Relaxed surfaces of CmC6 (Cmcm)

Miller indices refer to the conventional cell with roughly a = 3.7 Å, b = 18.6 Å, c = 4.4 Å. A slab's termination, or an adsorbate's site, needn't be the most stable one. Unless it was free, the lattice is the bulk crystal's, which may come from another functional.

A (110) slab (C72Cm12, net moment 0.9 μB), relaxed in r2SCAN:
84
Lattice="8.6758 0 0 4.3169 9.2542 0 0 0 25.7813" pbc="T T F"
Cm 5.392 4.578 7.678
Cm 9.718 4.589 7.704
C 4.693 6.796 8.275
C 6.087 6.795 8.277
C 9.029 6.797 8.282
C 10.425 6.795 8.277
C 3.944 8.008 8.443
C 6.833 8.008 8.446
C 8.281 8.009 8.449
C 11.172 8.008 8.445
C 4.663 9.223 8.69
C 6.112 9.223 8.692
C 9.001 9.224 8.695
C 10.451 9.223 8.695
C 2.522 1.164 8.937
C 3.956 1.163 8.939
C 6.86 1.163 8.941
C 8.295 1.164 8.936
C 1.796 2.388 9.2
C 4.679 2.387 9.215
C 6.136 2.386 9.212
C 9.019 2.387 9.205
C 2.519 3.616 9.425
C 3.957 3.609 9.447
C 6.856 3.61 9.439
C 8.294 3.612 9.446
Cm 3.227 5.872 10.109
Cm 7.553 5.87 10.111
Cm 5.417 3.484 11.649
Cm 9.753 3.485 11.64
C 4.713 5.764 12.24
C 9.051 5.763 12.241
C 6.137 5.755 12.275
C 10.475 5.756 12.27
C 3.985 6.974 12.512
C 6.864 6.969 12.527
C 8.323 6.972 12.514
C 11.202 6.971 12.523
C 4.705 8.199 12.771
C 6.144 8.198 12.773
C 9.043 8.198 12.771
C 10.482 8.198 12.772
C 2.557 0.129 13.009
C 3.996 0.128 13.011
C 6.895 0.129 13.01
C 8.334 0.129 13.01
C 1.837 1.358 13.254
C 4.715 1.353 13.27
C 6.174 1.356 13.259
C 9.053 1.355 13.267
C 2.564 2.571 13.506
C 3.987 2.563 13.541
C 6.901 2.571 13.511
C 8.325 2.564 13.54
Cm 3.283 4.843 14.132
Cm 7.623 4.842 14.141
Cm 1.147 2.456 15.67
Cm 5.473 2.455 15.673
C 4.744 4.718 16.334
C 9.082 4.715 16.335
C 10.52 4.717 16.343
C 6.181 4.711 16.356
C 4.021 5.94 16.566
C 6.904 5.939 16.581
C 8.357 5.94 16.576
C 11.24 5.94 16.569
C 4.744 7.163 16.842
C 6.179 7.163 16.845
C 9.082 7.163 16.845
C 10.516 7.164 16.84
C 4.017 8.357 17.087
C 6.905 8.358 17.09
C 8.354 8.358 17.091
C 11.242 8.358 17.086
C 0.419 0.318 17.332
C 1.868 0.319 17.335
C 4.756 0.319 17.338
C 6.204 0.319 17.337
C 2.614 1.532 17.504
C 4.008 1.531 17.506
C 6.951 1.531 17.504
C 8.347 1.53 17.499
Cm 3.309 3.749 18.103
Cm 7.658 3.738 18.077

A (351) slab (C120Cm20, net moment 1.1 μB), relaxed in r2SCAN:
140
Lattice="10.2115 0 0 -4.6804 12.8788 0 0 0 27.4309" pbc="T T F"
C -2.014 8.325 8.218
C -2.924 9.463 8.321
C 5.866 9.566 8.288
C 3.87 11.181 8.306
C 5.309 10.89 8.411
C 3.39 12.448 8.371
Cm 4.605 1.891 8.548
C 0.465 8.145 8.511
C -0.716 8.863 8.481
Cm 6.302 7.124 8.61
C -2.154 10.611 8.642
C 1.563 7.584 8.721
C 8.883 0.659 8.799
C -0.785 10.291 8.791
C -4.082 12.027 8.751
C -2.693 11.845 8.919
C 0.05 0.427 9.034
Cm 3.569 8.98 9.022
C 8.272 1.873 9.242
C 6.855 2.033 9.179
C 0.109 11.241 9.333
C -1.823 12.855 9.435
C 0.849 1.444 9.633
C 6.256 3.209 9.613
C -0.414 12.544 9.624
Cm 2.682 5.579 9.685
C 2.264 1.224 9.849
C 9.059 2.877 9.879
C 0.241 2.654 10.062
C 7.03 4.271 10.172
Cm 1.986 12.523 10.228
C 8.436 4.083 10.351
C 4.973 5.708 10.413
C 3.061 2.24 10.474
C 6.381 5.494 10.621
C 4.397 7.007 10.632
C 1.034 3.647 10.747
Cm 0.697 9.3 10.949
C 2.432 3.415 10.972
C -1.007 5.094 10.98
C 0.41 4.89 11.171
C 7.2 6.55 11.173
C 5.183 8.054 11.243
C -1.627 6.314 11.386
C 6.587 7.821 11.525
C 3.146 9.511 11.464
Cm 4.804 3.54 11.649
C 4.558 9.303 11.657
C 1.202 5.918 11.783
C -0.833 7.335 12.021
C 2.523 10.69 11.959
Cm 3.623 0.225 12.116
C -2.867 8.832 12.145
C 0.577 7.114 12.228
C 5.359 10.318 12.312
C -1.464 8.593 12.422
C -3.476 10.081 12.526
C 3.323 11.739 12.554
C 4.742 11.546 12.742
C 5.985 0.34 12.777
Cm 2.979 7.274 12.783
C 7.391 0.119 12.971
C -0.68 9.62 13.039
C -2.671 11.107 13.147
C 5.387 1.554 13.209
Cm 1.769 3.945 13.403
C -1.261 10.885 13.353
C 5.503 12.564 13.37
C 8.193 1.139 13.618
C -3.294 12.353 13.579
C 9.575 0.912 13.813
C 6.17 2.576 13.852
Cm 1.107 10.984 14.027
C 7.584 2.365 14.061
C 4.137 4.044 14.077
C 2.17 0.496 14.222
C 5.548 3.822 14.284
C 3.557 5.309 14.392
C 0.165 1.931 14.46
Cm -0.103 7.655 14.648
C 1.572 1.71 14.654
C 8.346 3.383 14.689
C -0.447 3.19 14.876
C 6.352 4.848 14.905
C 4.34 6.336 15.009
C 7.729 4.611 15.119
C 2.299 7.815 15.203
Cm 3.933 1.825 15.315
C 5.743 6.097 15.285
C 3.709 7.594 15.41
C 0.354 4.239 15.471
C 1.674 9.011 15.648
C -1.681 5.626 15.774
Cm -1.928 11.389 15.782
C 6.5 7.108 15.906
C -0.27 5.418 15.967
C 4.503 8.615 16.045
C -2.307 6.875 16.188
C 5.888 8.379 16.258
C 2.466 10.039 16.26
Cm 2.179 5.629 16.482
C 3.883 9.835 16.451
C 0.444 11.514 16.459
C 1.842 11.282 16.684
C -1.52 7.922 16.799
C 6.706 9.435 16.81
C -2.097 9.221 17.018
C -0.185 12.689 16.957
C 4.652 10.846 17.08
Cm 0.89 2.406 17.203
C 6.058 10.658 17.259
C 2.635 12.275 17.369
C 5.293 0.826 17.582
C 4.029 12.052 17.552
Cm 0.194 9.35 17.746
C 6.707 0.606 17.798
C 3.29 2.385 17.807
C -3.38 11.72 17.818
C 4.699 2.074 17.996
C 2.768 3.688 18.098
C 9.496 0.178 18.189
C 0.702 0.017 18.252
C 7.507 1.623 18.397
Cm -0.693 5.949 18.409
C 5.569 3.085 18.512
C 8.885 1.391 18.632
C 3.661 4.638 18.64
C 6.958 2.902 18.679
C 1.313 7.345 18.709
C 5.03 4.318 18.789
Cm 6.786 7.805 18.821
Cm 2.952 0.159 18.883
C 2.411 6.784 18.92
C 7.778 4.039 19.02
C 3.592 6.066 18.95
C -0.514 2.481 19.059
C -0.994 3.748 19.124
C 7.222 5.363 19.143
C 5.8 5.466 19.109
C 4.891 6.604 19.212

A (100) slab (C120Cm20), relaxed in r2SCAN:
140
Lattice="8.6758 0 0 -4.3343 18.0404 0 0 0 23.5614" pbc="T T F"
C -0.361 7.165 7.602
C 2.528 7.163 7.593
C 3.977 7.162 7.592
C 6.867 7.166 7.607
C 0.362 8.402 7.581
C 1.807 8.402 7.579
C 4.699 8.401 7.581
C 6.144 8.403 7.585
C -1.807 9.634 7.583
C -0.363 9.633 7.582
C 2.531 9.633 7.58
C 3.975 9.632 7.583
C -2.529 10.872 7.601
C 0.359 10.872 7.599
C 1.808 10.872 7.597
C 4.698 10.869 7.605
Cm 1.078 3.634 7.683
Cm 5.458 3.65 7.708
C 0.388 5.943 7.709
C 1.778 5.942 7.703
C 4.727 5.94 7.702
C 6.118 5.947 7.717
C -1.78 12.094 7.708
C -0.391 12.093 7.709
C 2.557 12.093 7.706
C 3.948 12.089 7.716
Cm -1.078 14.403 7.688
Cm 3.275 14.385 7.711
C -0.374 3.105 9.633
C 2.519 3.107 9.648
C 3.962 3.107 9.611
C -2.539 14.929 9.642
C 1.797 14.925 9.623
C 2.521 0.602 9.697
C 3.962 0.601 9.693
C 6.859 0.603 9.697
C 8.3 0.602 9.7
C 0.344 1.861 9.693
C 1.802 1.862 9.696
C 4.683 1.859 9.676
C 6.138 1.861 9.694
C 6.858 3.11 9.663
Cm -1.075 5.473 9.713
Cm 3.249 5.471 9.701
Cm 1.084 12.561 9.71
Cm 5.434 12.564 9.712
C 0.353 14.926 9.656
C 4.693 14.925 9.658
C -1.822 16.173 9.697
C -0.364 16.171 9.701
C 2.518 16.174 9.682
C 3.973 16.174 9.693
C -3.982 17.432 9.7
C -2.541 17.432 9.701
C 0.356 17.431 9.697
C 1.796 17.432 9.694
Cm 1.041 3.538 11.787
Cm 5.369 3.539 11.771
C 0.332 5.914 11.809
C 1.75 5.915 11.754
C 4.669 5.915 11.8
C 6.087 5.915 11.753
C -0.398 7.157 11.794
C 2.479 7.156 11.768
C 3.94 7.157 11.786
C 6.817 7.156 11.77
C 0.32 8.411 11.785
C 1.762 8.412 11.78
C 4.658 8.412 11.779
C 6.099 8.412 11.778
C -1.849 9.622 11.783
C -0.407 9.622 11.783
C 2.489 9.622 11.781
C 3.931 9.622 11.777
C -2.567 10.878 11.792
C 0.31 10.877 11.775
C 1.771 10.878 11.793
C 4.648 10.877 11.767
C -1.837 12.119 11.809
C -0.419 12.119 11.761
C 2.5 12.118 11.807
C 3.918 12.12 11.752
Cm -1.119 14.495 11.79
Cm 3.21 14.496 11.775
Cm -1.184 5.47 13.85
Cm 5.325 12.561 13.848
C 2.454 0.602 13.867
C 3.894 0.603 13.864
C 6.791 0.601 13.86
C 8.232 0.602 13.862
C 0.278 1.86 13.868
C 1.732 1.859 13.88
C 4.614 1.863 13.86
C 6.072 1.861 13.864
C -0.442 3.109 13.903
C 2.453 3.108 13.939
C 3.897 3.107 13.905
C 6.789 3.105 13.92
Cm 3.166 5.473 13.852
Cm 1.001 12.563 13.86
C -2.607 14.923 13.898
C 1.732 14.927 13.914
C 4.624 14.928 13.928
C -1.887 16.173 13.867
C -0.433 16.175 13.885
C 2.449 16.172 13.865
C 3.906 16.172 13.869
C -4.049 17.431 13.861
C -2.609 17.431 13.864
C 0.288 17.433 13.868
C 1.729 17.432 13.864
C 0.288 14.927 13.951
C 0.302 5.945 15.846
C -1.867 12.087 15.844
Cm 0.975 3.649 15.85
Cm 5.328 3.631 15.874
C 1.693 5.94 15.855
C 4.641 5.941 15.853
C 6.03 5.94 15.853
C -0.476 12.094 15.859
C 2.473 12.092 15.858
C 3.862 12.091 15.852
Cm -1.208 14.384 15.853
Cm 3.172 14.4 15.879
C -0.448 7.164 15.956
C 2.443 7.162 15.965
C 3.891 7.162 15.962
C 6.78 7.162 15.96
C 0.275 8.402 15.979
C 1.72 8.401 15.981
C 4.613 8.4 15.979
C 6.057 8.4 15.978
C -1.894 9.631 15.977
C -0.449 9.633 15.98
C 2.444 9.632 15.982
C 3.888 9.631 15.98
C 0.273 10.872 15.969
C 1.722 10.871 15.968
C 4.611 10.869 15.959
C 6.059 10.868 15.954

A (331) slab (C96Cm16, net moment 0.7 μB), relaxed in r2SCAN:
112
Lattice="9.2575 0 0 -0.9682 13.6686 0 0 0 25.5475" pbc="T T F"
Cm 6.61 3.609 8.13
C 7.661 11.007 8.286
C 6.766 10.137 8.363
C -0.753 12.115 8.409
C 0.681 12.123 8.365
C 1.06 13.53 8.511
C 3.293 0.515 8.584
C 4.445 2.787 8.592
C 0.84 0.618 8.684
C 3.261 1.955 8.699
C 7.982 13.455 8.661
C 4.409 4.166 8.81
C 7.689 0.32 9.039
C 0.828 1.964 8.977
C 2.042 2.68 8.978
Cm 2.834 11.774 9.028
C 3.208 4.842 9.219
C 7.651 1.721 9.326
C 8.833 2.552 9.323
C 2.01 4.072 9.29
Cm 6.608 7.938 9.423
C 3.195 6.221 9.648
C 8.819 3.928 9.746
C 0.79 4.689 9.713
C 4.407 6.976 9.72
Cm 5.431 0.883 9.867
C 0.783 6.046 10.146
C 1.978 6.811 10.137
C 7.593 4.537 10.179
C 4.399 8.277 10.223
C -0.443 6.637 10.647
C 1.972 8.169 10.625
C 3.191 8.917 10.635
Cm 6.664 11.841 10.576
C 7.603 5.874 10.674
Cm 5.325 5.03 11.017
C -0.441 8.012 11.117
C 0.779 8.775 11.099
C 3.21 10.289 11.121
C 4.421 11.055 11.094
C 4.376 12.473 11.314
C 0.773 10.143 11.526
C 1.958 10.917 11.503
C 7.602 8.615 11.605
C 3.162 13.093 11.82
Cm 7.665 2.432 11.872
C 1.945 12.317 11.899
C -0.453 10.749 11.991
C 7.606 9.961 12.054
C 4.144 0.805 12.28
C 5.371 1.567 12.274
C 0.761 12.936 12.343
Cm 5.318 9.102 12.416
C -0.463 12.16 12.395
C 5.359 2.953 12.607
C 1.729 0.655 12.738
C 2.912 1.426 12.704
C 7.587 12.777 12.843
C 4.146 3.584 13.05
C 2.914 2.814 13.1
C 0.501 1.263 13.199
Cm 7.7 6.599 13.202
C 8.549 0.474 13.263
C 1.734 3.434 13.537
C 4.153 4.987 13.476
C 5.376 5.759 13.473
C 0.5 2.672 13.585
Cm 5.293 13.225 13.597
C 1.75 4.813 13.96
C 2.928 5.584 13.953
C 5.4 7.074 14.026
C 8.542 3.285 14.054
C 2.94 6.944 14.442
C 0.538 5.406 14.465
C 4.176 7.69 14.477
Cm 7.661 10.709 14.524
C 8.589 4.615 14.592
Cm 6.218 3.826 14.848
C 1.765 7.547 14.936
C 4.17 9.075 14.944
C 5.383 9.836 14.939
C 0.56 6.766 14.978
C 1.74 8.912 15.417
C 2.929 9.679 15.401
C 5.387 11.199 15.373
C 8.628 7.325 15.568
Cm 8.539 1.36 15.703
C 2.92 11.059 15.794
C 4.144 11.83 15.756
C 8.557 8.716 15.897
C 0.497 9.503 15.879
C 6.272 0.405 16.123
C 4.122 13.226 16.133
Cm 6.356 7.798 16.197
C 1.694 11.675 16.191
C 0.488 10.9 16.273
C 6.178 1.807 16.436
C 3.83 0.141 16.477
C 1.663 13.069 16.495
C -0.711 11.591 16.676
C 1.42 0.124 16.804
C 3.774 1.497 16.769
C 4.915 2.33 16.781
Cm -0.332 5.177 16.874
C -0.74 12.972 16.873
C 1.354 1.552 16.965
C 2.58 2.251 16.978
C 4.346 3.698 17.047
C 2.896 3.666 17.125
C 6.398 5.351 17.143
C 5.311 4.704 17.196
Cm 6.353 12.208 17.366
